Relaxed structures from a DFT study of Pt on Ir's site at the 1/2⟨110⟩ 60° dislocation in Ir (Fm-3m)

They can include metastable forms and reference structures, such as a clean host or a free molecule. Learned potentials proposed many of the starting structures, and made any amorphous part.

The defect in the dipole's cell (Ir629Pt), relaxed in PBEsol with the first 429 atoms held:
630
Lattice="41.2196 0 -0.6772 1.2199 26.5685 0.7014 0 0 8.1259" pbc="T T T"
Ir 34.02 0.874 -0.262
Ir 29.19 1.041 -0.292
Ir 24.336 1.26 -0.314
Ir 38.848 0.854 -0.192
Ir 35.643 3.057 -0.193
Ir 30.854 3.17 -0.224
Ir 26.027 3.374 -0.24
Ir 32.51 5.323 -0.163
Ir 27.737 5.492 -0.171
Ir 22.82 5.698 -0.175
Ir 40.429 3.069 -0.131
Ir 37.247 5.254 -0.142
Ir 34.148 7.5 -0.118
Ir 38.822 7.468 -0.115
Ir 29.502 7.641 -0.119
Ir 24.94 7.872 -0.109
Ir 20.484 8.04 -0.073
Ir 35.735 9.694 -0.085
Ir 40.367 9.702 -0.11
Ir 31.114 9.81 -0.072
Ir 26.536 10.019 -0.053
Ir 37.292 11.902 -0.063
Ir 38.824 14.131 -0.053
Ir 40.341 16.377 -0.074
Ir 41.806 18.627 -0.056
Ir 16.011 7.983 0.024
Ir 32.693 11.983 -0.032
Ir 28.119 12.183 -0.007
Ir 34.266 14.157 0.003
Ir 29.71 14.351 0.036
Ir 35.823 16.353 0.028
Ir 31.289 16.51 0.081
Ir 37.31 18.581 0.092
Ir 32.864 18.65 0.14
Ir 28.342 18.902 0.157
Ir 35.217 20.875 0.216
Ir 30.177 21.048 0.21
Ir 11.497 7.925 0.259
Ir 40.238 20.882 0.269
Ir 36.831 23.016 0.337
Ir 31.897 23.159 0.285
Ir 27.056 23.379 0.269
Ir 28.732 25.497 0.338
Ir 8.376 9.992 0.387
Ir 5.27 12.09 0.448
Ir 6.76 14.384 0.36
Ir 3.665 16.476 0.445
Ir 38.463 25.213 0.425
Ir 33.594 25.281 0.363
Ir 2.274 7.549 0.544
Ir 6.922 7.704 0.468
Ir 3.773 9.811 0.503
Ir 2.172 14.21 0.516
Ir 41.779 23.073 0.463
Ir 2.463 0.949 0.604
Ir 3.997 3.19 0.607
Ir 0.762 5.301 0.563
Ir 5.506 5.436 0.586
Ir 0.671 11.952 0.553
Ir 7.292 1.122 0.678
Ir 8.803 3.365 0.669
Ir 10.305 5.602 0.677
Ir 13.699 3.519 0.879
Ir 21.9 1.357 1.022
Ir 18.641 3.585 1.041
Ir 36.431 0.846 1.119
Ir 31.609 0.943 1.074
Ir 26.766 1.15 1.052
Ir 33.252 3.097 1.143
Ir 28.447 3.265 1.122
Ir 23.597 3.489 1.104
Ir 15.245 5.711 1.092
Ir 38.034 3.048 1.187
Ir 34.88 5.274 1.2
Ir 39.614 5.263 1.228
Ir 30.131 5.398 1.186
Ir 25.317 5.599 1.183
Ir 20.22 5.746 1.175
Ir 36.484 7.469 1.239
Ir 41.159 7.496 1.235
Ir 31.819 7.558 1.235
Ir 27.206 7.746 1.238
Ir 18.258 8.008 1.315
Ir 22.705 7.995 1.259
Ir 33.421 9.737 1.276
Ir 38.051 9.682 1.26
Ir 28.818 9.905 1.289
Ir 24.265 10.141 1.319
Ir 34.992 11.925 1.309
Ir 39.591 11.913 1.266
Ir 30.401 12.073 1.334
Ir 36.546 14.123 1.334
Ir 41.104 14.159 1.255
Ir 38.084 16.353 1.338
Ir 3.972 20.985 1.343
Ir 2.131 25.277 1.271
Ir 25.842 12.299 1.363
Ir 31.987 14.239 1.375
Ir 27.432 14.466 1.405
Ir 33.558 16.403 1.414
Ir 39.549 18.618 1.397
Ir 5.482 23.209 1.39
Ir 6.988 25.452 1.382
Ir 13.752 7.978 1.495
Ir 29.015 16.632 1.451
Ir 35.088 18.574 1.476
Ir 30.62 18.785 1.506
Ir 32.638 20.94 1.566
Ir 37.769 20.859 1.583
Ir 27.77 21.151 1.564
Ir 29.471 23.274 1.63
Ir 9.222 7.81 1.74
Ir 10.664 10.097 1.656
Ir 7.565 12.187 1.735
Ir 5.95 16.577 1.71
Ir 39.316 23.04 1.737
Ir 34.341 23.053 1.656
Ir 36.027 25.218 1.743
Ir 31.159 25.386 1.703
Ir 26.309 25.604 1.682
Ir 6.079 9.893 1.807
Ir 4.466 14.286 1.794
Ir 40.907 25.24 1.843
Ir 0.049 0.886 1.904
Ir 1.602 3.119 1.934
Ir 3.131 5.362 1.928
Ir 4.603 7.618 1.871
Ir 1.461 9.747 1.895
Ir 2.972 12.011 1.86
Ir 1.386 16.41 1.887
Ir 2.84 18.652 1.851
Ir 4.875 1.031 1.997
Ir 6.399 3.274 1.99
Ir 7.892 5.521 1.958
Ir 11.224 3.461 2.081
Ir 16.165 3.555 2.34
Ir 12.782 5.647 2.277
Ir 34.02 0.874 2.447
Ir 29.19 1.041 2.416
Ir 24.336 1.26 2.395
Ir 21.138 3.581 2.435
Ir 1.477 20.935 2.418
Ir 38.848 0.854 2.517
Ir 35.643 3.057 2.515
Ir 30.854 3.17 2.485
Ir 26.027 3.374 2.469
Ir 32.51 5.323 2.546
Ir 27.737 5.492 2.538
Ir 17.706 5.741 2.507
Ir 22.82 5.698 2.534
Ir 40.429 3.069 2.577
Ir 37.247 5.254 2.567
Ir 34.148 7.5 2.59
Ir 38.822 7.468 2.594
Ir 29.502 7.641 2.589
Ir 24.94 7.872 2.6
Ir 20.484 8.04 2.636
Ir 35.735 9.694 2.624
Ir 40.367 9.702 2.598
Ir 31.114 9.81 2.636
Ir 37.292 11.902 2.645
Ir 40.341 16.377 2.635
Ir 16.011 7.983 2.732
Ir 26.536 10.019 2.656
Ir 32.693 11.983 2.677
Ir 28.119 12.183 2.702
Ir 38.824 14.131 2.655
Ir 34.266 14.157 2.712
Ir 29.71 14.351 2.745
Ir 35.823 16.353 2.737
Ir 41.806 18.627 2.653
Ir 3.046 23.114 2.665
Ir 4.559 25.355 2.693
Ir 31.289 16.51 2.79
Ir 37.31 18.581 2.8
Ir 32.864 18.65 2.849
Ir 28.342 18.902 2.866
Ir 35.217 20.875 2.925
Ir 30.177 21.048 2.919
Ir 11.497 7.925 2.968
Ir 40.238 20.882 2.977
Ir 36.831 23.016 3.045
Ir 31.897 23.159 2.993
Ir 27.056 23.379 2.977
Ir 28.732 25.497 3.046
Ir 8.376 9.992 3.096
Ir 6.76 14.384 3.069
Ir 5.106 18.754 3.079
Ir 38.463 25.213 3.134
Ir 33.594 25.281 3.072
Ir 6.922 7.704 3.177
Ir 3.773 9.811 3.212
Ir 5.27 12.09 3.156
Ir 2.172 14.21 3.225
Ir 3.665 16.476 3.154
Ir 41.779 23.073 3.171
Ir 2.463 0.949 3.312
Ir 3.997 3.19 3.316
Ir 0.762 5.301 3.272
Ir 5.506 5.436 3.295
Ir 2.274 7.549 3.253
Ir 0.671 11.952 3.262
Ir 7.292 1.122 3.386
Ir 8.803 3.365 3.377
Ir 10.305 5.602 3.386
Ir 13.699 3.519 3.587
Ir 21.9 1.357 3.731
Ir 18.641 3.585 3.749
Ir 36.431 0.846 3.828
Ir 31.609 0.943 3.783
Ir 26.766 1.15 3.761
Ir 28.447 3.265 3.831
Ir 23.597 3.489 3.813
Ir 15.245 5.711 3.801
Ir 38.034 3.048 3.895
Ir 33.252 3.097 3.852
Ir 34.88 5.274 3.908
Ir 39.614 5.263 3.937
Ir 30.131 5.398 3.894
Ir 25.317 5.599 3.892
Ir 20.22 5.746 3.883
Ir 36.484 7.469 3.947
Ir 41.159 7.496 3.944
Ir 31.819 7.558 3.943
Ir 27.206 7.746 3.947
Ir 18.258 8.008 4.023
Ir 22.705 7.995 3.968
Ir 33.421 9.737 3.985
Ir 38.051 9.682 3.968
Ir 28.818 9.905 3.998
Ir 24.265 10.141 4.028
Ir 34.992 11.925 4.018
Ir 39.591 11.913 3.974
Ir 30.401 12.073 4.043
Ir 36.546 14.123 4.043
Ir 41.104 14.159 3.963
Ir 38.084 16.353 4.047
Ir 2.131 25.277 3.98
Ir 25.842 12.299 4.071
Ir 31.987 14.239 4.084
Ir 27.432 14.466 4.114
Ir 33.558 16.403 4.122
Ir 39.549 18.618 4.106
Ir 3.972 20.985 4.051
Ir 5.482 23.209 4.098
Ir 6.988 25.452 4.091
Ir 13.752 7.978 4.203
Ir 29.015 16.632 4.16
Ir 35.088 18.574 4.184
Ir 30.62 18.785 4.215
Ir 32.638 20.94 4.275
Ir 37.769 20.859 4.292
Ir 27.77 21.151 4.273
Ir 29.471 23.274 4.339
Ir 9.222 7.81 4.449
Ir 10.664 10.097 4.365
Ir 7.565 12.187 4.444
Ir 5.95 16.577 4.419
Ir 39.316 23.04 4.446
Ir 34.341 23.053 4.365
Ir 31.159 25.386 4.411
Ir 26.309 25.604 4.39
Ir 6.079 9.893 4.516
Ir 4.466 14.286 4.503
Ir 36.027 25.218 4.452
Ir 0.049 0.886 4.613
Ir 1.602 3.119 4.642
Ir 3.131 5.362 4.637
Ir 4.603 7.618 4.579
Ir 1.461 9.747 4.604
Ir 2.972 12.011 4.569
Ir 1.386 16.41 4.595
Ir 2.84 18.652 4.56
Ir 40.907 25.24 4.552
Ir 4.875 1.031 4.705
Ir 6.399 3.274 4.699
Ir 7.892 5.521 4.667
Ir 11.224 3.461 4.79
Ir 16.165 3.555 5.048
Ir 12.782 5.647 4.985
Ir 29.19 1.041 5.125
Ir 24.336 1.26 5.103
Ir 21.138 3.581 5.144
Ir 1.477 20.935 5.127
Ir 34.02 0.874 5.156
Ir 38.848 0.854 5.226
Ir 35.643 3.057 5.224
Ir 30.854 3.17 5.194
Ir 26.027 3.374 5.178
Ir 27.737 5.492 5.246
Ir 17.706 5.741 5.216
Ir 22.82 5.698 5.243
Ir 40.429 3.069 5.286
Ir 32.51 5.323 5.254
Ir 37.247 5.254 5.275
Ir 34.148 7.5 5.299
Ir 38.822 7.468 5.302
Ir 29.502 7.641 5.298
Ir 24.94 7.872 5.308
Ir 20.484 8.04 5.344
Ir 35.735 9.694 5.333
Ir 40.367 9.702 5.307
Ir 31.114 9.81 5.345
Ir 40.341 16.377 5.343
Ir 16.011 7.983 5.441
Ir 26.536 10.019 5.365
Ir 37.292 11.902 5.354
Ir 32.693 11.983 5.385
Ir 28.119 12.183 5.411
Ir 38.824 14.131 5.364
Ir 34.266 14.157 5.42
Ir 35.823 16.353 5.446
Ir 41.806 18.627 5.361
Ir 3.046 23.114 5.374
Ir 4.559 25.355 5.402
Ir 29.71 14.351 5.454
Ir 31.289 16.51 5.499
Ir 37.31 18.581 5.509
Ir 32.864 18.65 5.557
Ir 28.342 18.902 5.574
Ir 35.217 20.875 5.634
Ir 30.177 21.048 5.628
Ir 11.497 7.925 5.676
Ir 40.238 20.882 5.686
Ir 31.897 23.159 5.702
Ir 27.056 23.379 5.686
Ir 8.376 9.992 5.804
Ir 6.76 14.384 5.778
Ir 5.106 18.754 5.788
Ir 36.831 23.016 5.754
Ir 38.463 25.213 5.842
Ir 33.594 25.281 5.78
Ir 28.732 25.497 5.755
Ir 6.922 7.704 5.885
Ir 3.773 9.811 5.921
Ir 5.27 12.09 5.865
Ir 2.172 14.21 5.933
Ir 3.665 16.476 5.862
Ir 41.779 23.073 5.88
Ir 2.463 0.949 6.021
Ir 3.997 3.19 6.024
Ir 0.762 5.301 5.981
Ir 5.506 5.436 6.003
Ir 2.274 7.549 5.961
Ir 0.671 11.952 5.971
Ir 7.292 1.122 6.095
Ir 8.803 3.365 6.086
Ir 10.305 5.602 6.094
Ir 13.699 3.519 6.296
Ir 21.9 1.357 6.439
Ir 36.431 0.846 6.537
Ir 31.609 0.943 6.492
Ir 26.766 1.15 6.47
Ir 28.447 3.265 6.539
Ir 23.597 3.489 6.521
Ir 18.641 3.585 6.458
Ir 15.245 5.711 6.509
Ir 38.034 3.048 6.604
Ir 33.252 3.097 6.561
Ir 34.88 5.274 6.617
Ir 39.614 5.263 6.645
Ir 30.131 5.398 6.603
Ir 25.317 5.599 6.6
Ir 20.22 5.746 6.592
Ir 36.484 7.469 6.656
Ir 41.159 7.496 6.652
Ir 31.819 7.558 6.652
Ir 27.206 7.746 6.655
Ir 18.258 8.008 6.732
Ir 22.705 7.995 6.677
Ir 33.421 9.737 6.694
Ir 38.051 9.682 6.677
Ir 28.818 9.905 6.707
Ir 24.265 10.141 6.737
Ir 34.992 11.925 6.726
Ir 39.591 11.913 6.683
Ir 41.104 14.159 6.672
Ir 2.131 25.277 6.689
Ir 30.401 12.073 6.752
Ir 25.842 12.299 6.78
Ir 36.546 14.123 6.752
Ir 31.987 14.239 6.792
Ir 27.432 14.466 6.823
Ir 33.558 16.403 6.831
Ir 38.084 16.353 6.755
Ir 39.549 18.618 6.814
Ir 3.972 20.985 6.76
Ir 5.482 23.209 6.807
Ir 6.988 25.452 6.799
Ir 13.752 7.978 6.912
Ir 29.015 16.632 6.869
Ir 35.088 18.574 6.893
Ir 30.62 18.785 6.923
Ir 32.638 20.94 6.983
Ir 37.769 20.859 7.001
Ir 27.77 21.151 6.981
Ir 29.471 23.274 7.048
Ir 10.664 10.097 7.074
Ir 5.95 16.577 7.128
Ir 34.341 23.053 7.074
Ir 31.159 25.386 7.12
Ir 26.309 25.604 7.099
Ir 9.222 7.81 7.158
Ir 6.079 9.893 7.224
Ir 7.565 12.187 7.153
Ir 4.466 14.286 7.211
Ir 39.316 23.04 7.155
Ir 36.027 25.218 7.16
Ir 0.049 0.886 7.322
Ir 3.131 5.362 7.346
Ir 4.603 7.618 7.288
Ir 1.461 9.747 7.313
Ir 2.972 12.011 7.277
Ir 1.386 16.41 7.304
Ir 2.84 18.652 7.269
Ir 40.907 25.24 7.261
Ir 4.875 1.031 7.414
Ir 1.602 3.119 7.351
Ir 6.399 3.274 7.407
Ir 7.892 5.521 7.376
Ir 11.224 3.461 7.498
Ir 12.782 5.647 7.694
Ir 16.165 3.555 7.757
Ir 1.477 20.935 7.836
Ir 21.138 3.581 7.852
Ir 17.706 5.741 7.925
Ir 3.046 23.114 8.083
Ir 4.559 25.355 8.11
Ir 5.106 18.754 8.497
Ir 21.997 10.23 -0.011
Ir 23.564 12.403 0.024
Ir 17.476 10.246 0.074
Ir 19.004 12.489 0.07
Ir 25.146 14.57 0.064
Ir 15.951 14.681 0.139
Ir 20.552 14.694 0.091
Ir 26.727 16.741 0.108
Ir 22.119 16.889 0.12
Ir 12.946 10.178 0.213
Ir 14.444 12.432 0.159
Ir 11.351 14.57 0.23
Ir 23.712 19.074 0.159
Ir 25.382 21.24 0.206
Ir 9.859 12.287 0.304
Ir 23.893 25.695 0.314
Ir 12.144 1.305 0.775
Ir 17.028 1.386 0.948
Ir 19.734 10.258 1.379
Ir 21.284 12.468 1.397
Ir 22.851 14.65 1.43
Ir 15.216 10.219 1.49
Ir 16.726 12.465 1.462
Ir 13.651 14.635 1.533
Ir 18.251 14.706 1.467
Ir 24.428 16.827 1.468
Ir 15.171 16.893 1.516
Ir 19.804 16.921 1.481
Ir 12.038 19.035 1.538
Ir 26.038 19 1.514
Ir 16.707 19.132 1.489
Ir 21.381 19.123 1.514
Ir 8.788 21.141 1.481
Ir 13.535 21.287 1.505
Ir 18.271 21.352 1.535
Ir 10.291 23.388 1.456
Ir 15.081 23.522 1.517
Ir 11.819 25.63 1.455
Ir 12.153 12.372 1.579
Ir 9.054 14.484 1.645
Ir 10.545 16.768 1.584
Ir 7.397 18.869 1.627
Ir 23.009 21.307 1.554
Ir 24.652 23.468 1.613
Ir 19.868 23.559 1.579
Ir 16.651 25.745 1.565
Ir 21.484 25.75 1.647
Ir 9.718 1.218 2.072
Ir 14.583 1.354 2.224
Ir 19.469 1.397 2.348
Ir 21.997 10.23 2.698
Ir 23.564 12.403 2.733
Ir 17.475 10.245 2.783
Ir 19.005 12.483 2.778
Ir 25.146 14.57 2.772
Ir 15.952 14.679 2.847
Ir 20.551 14.695 2.8
Ir 26.728 16.74 2.816
Ir 17.491 16.905 2.838
Ir 22.118 16.889 2.829
Ir 6.395 21.055 2.807
Ir 11.165 21.221 2.849
Ir 7.888 23.301 2.781
Ir 12.686 23.465 2.837
Ir 9.407 25.544 2.772
Ir 12.945 10.178 2.922
Ir 14.444 12.431 2.867
Ir 11.35 14.569 2.939
Ir 12.854 16.838 2.895
Ir 9.709 18.96 2.922
Ir 14.355 19.092 2.864
Ir 19.062 19.142 2.855
Ir 23.716 19.074 2.867
Ir 25.382 21.24 2.915
Ir 15.898 21.349 2.862
Ir 20.642 21.346 2.898
Ir 17.475 23.557 2.904
Ir 14.232 25.702 2.856
Ir 9.859 12.287 3.013
Ir 8.243 16.68 2.993
Ir 22.259 23.53 2.953
Ir 23.893 25.695 3.022
Ir 19.071 25.763 2.97
Ir 12.145 1.304 3.484
Ir 17.028 1.386 3.657
Ir 19.733 10.259 4.088
Ir 21.284 12.469 4.106
Ir 22.851 14.649 4.139
Ir 15.216 10.219 4.199
Ir 16.726 12.465 4.17
Ir 13.652 14.638 4.242
Ir 18.251 14.702 4.174
Ir 24.428 16.827 4.177
Ir 15.16 16.872 4.221
Ir 19.8 16.924 4.191
Ir 12.035 19.035 4.244
Ir 26.037 19 4.222
Pt 16.708 19.134 4.219
Ir 21.385 19.123 4.22
Ir 8.788 21.142 4.19
Ir 13.54 21.284 4.214
Ir 18.287 21.372 4.241
Ir 10.29 23.388 4.165
Ir 15.079 23.526 4.223
Ir 11.82 25.63 4.163
Ir 12.154 12.374 4.288
Ir 10.545 16.768 4.292
Ir 7.398 18.869 4.335
Ir 23.008 21.307 4.263
Ir 24.653 23.468 4.322
Ir 19.866 23.556 4.288
Ir 16.652 25.745 4.274
Ir 9.054 14.484 4.354
Ir 21.481 25.748 4.355
Ir 9.718 1.218 4.78
Ir 14.583 1.354 4.933
Ir 19.469 1.397 5.056
Ir 21.998 10.23 5.407
Ir 23.564 12.403 5.442
Ir 17.475 10.245 5.492
Ir 19.005 12.483 5.487
Ir 25.146 14.57 5.481
Ir 20.551 14.695 5.508
Ir 26.728 16.74 5.525
Ir 22.118 16.889 5.537
Ir 6.394 21.055 5.516
Ir 7.887 23.301 5.489
Ir 12.686 23.465 5.546
Ir 9.407 25.544 5.481
Ir 12.945 10.178 5.63
Ir 14.444 12.43 5.576
Ir 11.35 14.569 5.648
Ir 15.952 14.678 5.558
Ir 12.854 16.838 5.606
Ir 17.49 16.905 5.563
Ir 9.709 18.96 5.632
Ir 14.354 19.093 5.589
Ir 19.061 19.143 5.58
Ir 23.717 19.074 5.577
Ir 11.165 21.221 5.557
Ir 25.382 21.24 5.624
Ir 15.899 21.35 5.588
Ir 20.642 21.346 5.609
Ir 17.476 23.558 5.614
Ir 14.232 25.702 5.566
Ir 9.859 12.287 5.721
Ir 8.243 16.68 5.702
Ir 22.259 23.531 5.663
Ir 23.893 25.695 5.731
Ir 19.071 25.764 5.679
Ir 12.144 1.305 6.192
Ir 17.027 1.386 6.366
Ir 19.733 10.258 6.796
Ir 21.284 12.468 6.815
Ir 22.851 14.65 6.848
Ir 15.216 10.219 6.908
Ir 16.726 12.465 6.879
Ir 18.251 14.706 6.881
Ir 24.428 16.827 6.886
Ir 15.171 16.893 6.927
Ir 19.804 16.921 6.9
Ir 12.039 19.035 6.95
Ir 26.038 19 6.93
Ir 16.706 19.134 6.949
Ir 21.381 19.122 6.926
Ir 8.788 21.142 6.899
Ir 13.535 21.287 6.923
Ir 18.271 21.353 6.946
Ir 10.291 23.388 6.873
Ir 15.081 23.522 6.929
Ir 11.82 25.63 6.872
Ir 12.153 12.371 6.997
Ir 13.651 14.635 6.951
Ir 10.545 16.768 7.001
Ir 7.397 18.869 7.044
Ir 23.009 21.307 6.972
Ir 24.652 23.468 7.031
Ir 19.868 23.559 6.997
Ir 16.652 25.745 6.982
Ir 9.054 14.484 7.062
Ir 21.483 25.75 7.065
Ir 9.719 1.218 7.489
Ir 14.582 1.354 7.642
Ir 19.469 1.398 7.765
Ir 6.396 21.055 8.225
Ir 7.888 23.301 8.198
Ir 9.407 25.544 8.19
Ir 12.856 16.838 8.314
Ir 17.487 16.92 8.265
Ir 9.714 18.96 8.34
Ir 14.368 19.095 8.29
Ir 19.048 19.142 8.281
Ir 11.164 21.221 8.266
Ir 15.903 21.336 8.288
Ir 20.64 21.346 8.316
Ir 12.686 23.466 8.255
Ir 17.476 23.556 8.322
Ir 14.235 25.697 8.275
Ir 8.243 16.681 8.411
Ir 22.258 23.53 8.371
Ir 19.07 25.763 8.387

The defect in the perfect supercell (Ir242Pt), relaxed in PBEsol with the first 42 atoms held:
243
Lattice="21.1117 0 1.3543 11.7287 19.9043 1.3543 0 0 8.1259" pbc="T T T"
Ir 7.037 6.635 1.354
Ir 8.601 8.846 1.354
Ir 7.819 4.423 2.709
Ir 9.383 6.635 2.709
Ir 6.255 8.846 2.709
Ir 10.947 8.846 2.709
Ir 25.021 8.846 2.709
Ir 17.202 11.058 2.709
Ir 21.894 11.058 2.709
Ir 18.766 13.27 2.709
Ir 20.33 15.481 2.709
Ir 7.037 6.635 4.063
Ir 8.601 8.846 4.063
Ir 19.548 11.058 4.063
Ir 24.239 11.058 4.063
Ir 21.112 13.27 4.063
Ir 7.819 4.423 5.417
Ir 9.383 6.635 5.417
Ir 6.255 8.846 5.417
Ir 10.947 8.846 5.417
Ir 25.021 8.846 5.417
Ir 17.202 11.058 5.417
Ir 21.894 11.058 5.417
Ir 18.766 13.27 5.417
Ir 20.33 15.481 5.417
Ir 7.037 6.635 6.772
Ir 8.601 8.846 6.772
Ir 19.548 11.058 6.772
Ir 24.239 11.058 6.772
Ir 21.112 13.27 6.772
Ir 7.819 4.423 8.126
Ir 9.383 6.635 8.126
Ir 6.255 8.846 8.126
Ir 10.947 8.846 8.126
Ir 25.021 8.846 8.126
Ir 17.202 11.058 8.126
Ir 21.894 11.058 8.126
Ir 18.766 13.27 8.126
Ir 20.33 15.481 8.126
Ir 19.548 11.058 9.48
Ir 24.239 11.058 9.48
Ir 21.112 13.27 9.48
Ir 0.017 0 0.008
Ir 2.345 0 1.352
Ir 7.038 0 1.354
Ir 11.727 0 1.355
Ir 16.403 0 1.363
Ir 3.911 2.212 1.355
Ir 8.601 2.212 1.354
Ir 13.292 2.212 1.355
Ir 17.978 2.228 1.363
Ir 5.474 4.423 1.355
Ir 10.165 4.423 1.355
Ir 14.855 4.424 1.355
Ir 11.729 6.634 1.355
Ir 16.419 6.636 1.355
Ir 13.293 8.846 1.354
Ir 10.165 11.057 1.355
Ir 14.856 11.058 1.354
Ir 11.729 13.268 1.355
Ir 13.293 15.48 1.354
Ir 0.002 0 2.709
Ir 4.688 0 2.709
Ir 9.382 0 2.709
Ir 14.076 0 2.707
Ir 18.765 0 2.729
Ir 1.564 2.213 2.709
Ir 6.256 2.211 2.709
Ir 10.946 2.212 2.709
Ir 15.636 2.214 2.71
Ir 20.328 2.21 2.706
Ir 3.128 4.423 2.709
Ir 12.51 4.423 2.709
Ir 17.203 4.423 2.707
Ir 21.894 4.424 2.709
Ir 4.692 6.635 2.709
Ir 14.074 6.636 2.709
Ir 18.766 6.636 2.709
Ir 23.458 6.635 2.709
Ir 15.638 8.848 2.708
Ir 20.329 8.847 2.709
Ir 7.819 11.057 2.709
Ir 12.511 11.057 2.708
Ir 26.585 11.058 2.708
Ir 9.383 13.268 2.709
Ir 14.074 13.269 2.709
Ir 23.458 13.269 2.709
Ir 28.148 13.268 2.709
Ir 10.946 15.482 2.706
Ir 15.639 15.481 2.709
Ir 25.02 15.48 2.709
Ir 29.712 15.477 2.71
Ir 12.513 17.691 2.709
Ir 17.203 17.693 2.709
Ir 21.893 17.693 2.709
Ir 26.582 17.691 2.709
Ir 31.282 17.676 2.717
Ir 2.344 0 4.065
Ir 7.038 0 4.063
Ir 11.732 0 4.063
Ir 16.418 0.001 4.063
Ir 3.911 2.212 4.063
Ir 8.601 2.212 4.063
Ir 13.29 2.212 4.063
Ir 17.983 2.214 4.064
Ir 5.473 4.423 4.063
Ir 10.165 4.423 4.063
Ir 14.855 4.425 4.063
Ir 19.549 4.425 4.063
Ir 11.729 6.635 4.063
Ir 16.421 6.632 4.063
Ir 21.112 6.635 4.063
Ir 13.293 8.846 4.063
Ir 17.983 8.847 4.063
Ir 22.675 8.846 4.063
Ir 10.166 11.058 4.063
Ir 14.856 11.058 4.063
Ir 11.728 13.273 4.063
Ir 16.42 13.27 4.063
Ir 25.803 13.269 4.063
Ir 13.294 15.479 4.063
Ir 17.984 15.481 4.063
Ir 22.676 15.481 4.063
Ir 27.366 15.48 4.063
Ir 14.859 17.692 4.063
Ir 19.548 17.693 4.063
Ir 24.238 17.692 4.063
Ir 28.932 17.694 4.06
Ir 0.017 0 5.409
Ir 4.693 0 5.417
Ir 9.382 0 5.418
Ir 14.076 0 5.42
Ir 18.766 0 5.396
Ir 1.567 2.213 5.417
Ir 6.255 2.212 5.417
Ir 10.946 2.212 5.417
Ir 15.636 2.213 5.417
Ir 20.329 2.211 5.421
Ir 3.129 4.424 5.418
Ir 12.51 4.423 5.418
Ir 17.203 4.422 5.42
Ir 21.894 4.424 5.417
Ir 4.691 6.635 5.418
Ir 14.075 6.635 5.417
Ir 18.766 6.636 5.417
Ir 23.458 6.636 5.417
Ir 15.638 8.848 5.418
Ir 20.33 8.847 5.418
Ir 7.819 11.058 5.418
Ir 12.511 11.057 5.418
Ir 26.585 11.057 5.418
Ir 9.383 13.268 5.417
Ir 14.075 13.269 5.417
Ir 23.457 13.269 5.417
Ir 28.149 13.269 5.417
Ir 10.946 15.482 5.42
Ir 15.639 15.481 5.418
Ir 25.021 15.481 5.417
Ir 29.712 15.48 5.418
Ir 12.513 17.691 5.416
Ir 17.203 17.693 5.417
Ir 21.893 17.694 5.417
Ir 26.585 17.691 5.417
Ir 31.278 17.69 5.417
Ir 2.348 0 6.772
Ir 7.037 0 6.772
Ir 11.726 0 6.771
Ir 16.403 0 6.764
Ir 3.911 2.212 6.772
Ir 8.601 2.212 6.772
Ir 13.291 2.213 6.772
Ir 17.978 2.228 6.764
Ir 5.474 4.424 6.772
Ir 10.164 4.423 6.772
Ir 14.855 4.424 6.772
Ir 19.548 4.427 6.771
Ir 11.729 6.635 6.772
Ir 16.42 6.637 6.771
Ir 21.112 6.636 6.771
Ir 13.293 8.846 6.772
Ir 17.984 8.847 6.771
Ir 22.676 8.846 6.772
Ir 10.165 11.057 6.771
Ir 14.856 11.058 6.772
Ir 11.729 13.268 6.771
Ir 16.421 13.27 6.771
Ir 25.803 13.269 6.771
Ir 13.294 15.48 6.772
Ir 17.984 15.481 6.771
Ir 22.675 15.481 6.772
Ir 27.366 15.48 6.771
Ir 14.857 17.692 6.772
Ir 19.548 17.692 6.772
Ir 24.238 17.692 6.772
Ir 28.932 17.694 6.775
Ir 4.694 0 8.127
Ir 9.383 0 8.126
Ir 14.072 0 8.126
Pt 18.766 0 8.126
Ir 1.567 2.213 8.127
Ir 6.256 2.212 8.126
Ir 10.947 2.212 8.126
Ir 15.64 2.21 8.126
Ir 20.342 2.229 8.126
Ir 3.129 4.424 8.126
Ir 12.51 4.424 8.126
Ir 17.201 4.426 8.126
Ir 21.892 4.422 8.126
Ir 4.691 6.635 8.126
Ir 14.074 6.636 8.126
Ir 18.766 6.637 8.126
Ir 23.456 6.633 8.126
Ir 15.638 8.847 8.126
Ir 20.33 8.847 8.126
Ir 7.819 11.057 8.126
Ir 12.511 11.058 8.126
Ir 26.585 11.058 8.126
Ir 9.383 13.268 8.126
Ir 14.075 13.269 8.126
Ir 23.458 13.269 8.126
Ir 28.148 13.267 8.126
Ir 10.947 15.478 8.126
Ir 15.639 15.48 8.126
Ir 25.02 15.48 8.126
Ir 29.712 15.478 8.125
Ir 12.508 17.695 8.126
Ir 17.202 17.692 8.126
Ir 21.893 17.693 8.126
Ir 26.582 17.691 8.125
Ir 31.282 17.676 8.117
Ir 19.549 4.427 9.481
Ir 21.113 6.637 9.481
Ir 17.984 8.847 9.481
Ir 22.675 8.846 9.48
Ir 16.421 13.27 9.48
Ir 25.805 13.272 9.48
Ir 17.984 15.481 9.48
Ir 22.675 15.481 9.48
Ir 27.368 15.482 9.48
Ir 14.858 17.692 9.48
Ir 19.548 17.693 9.48
Ir 24.238 17.692 9.48
Ir 28.919 17.675 9.48
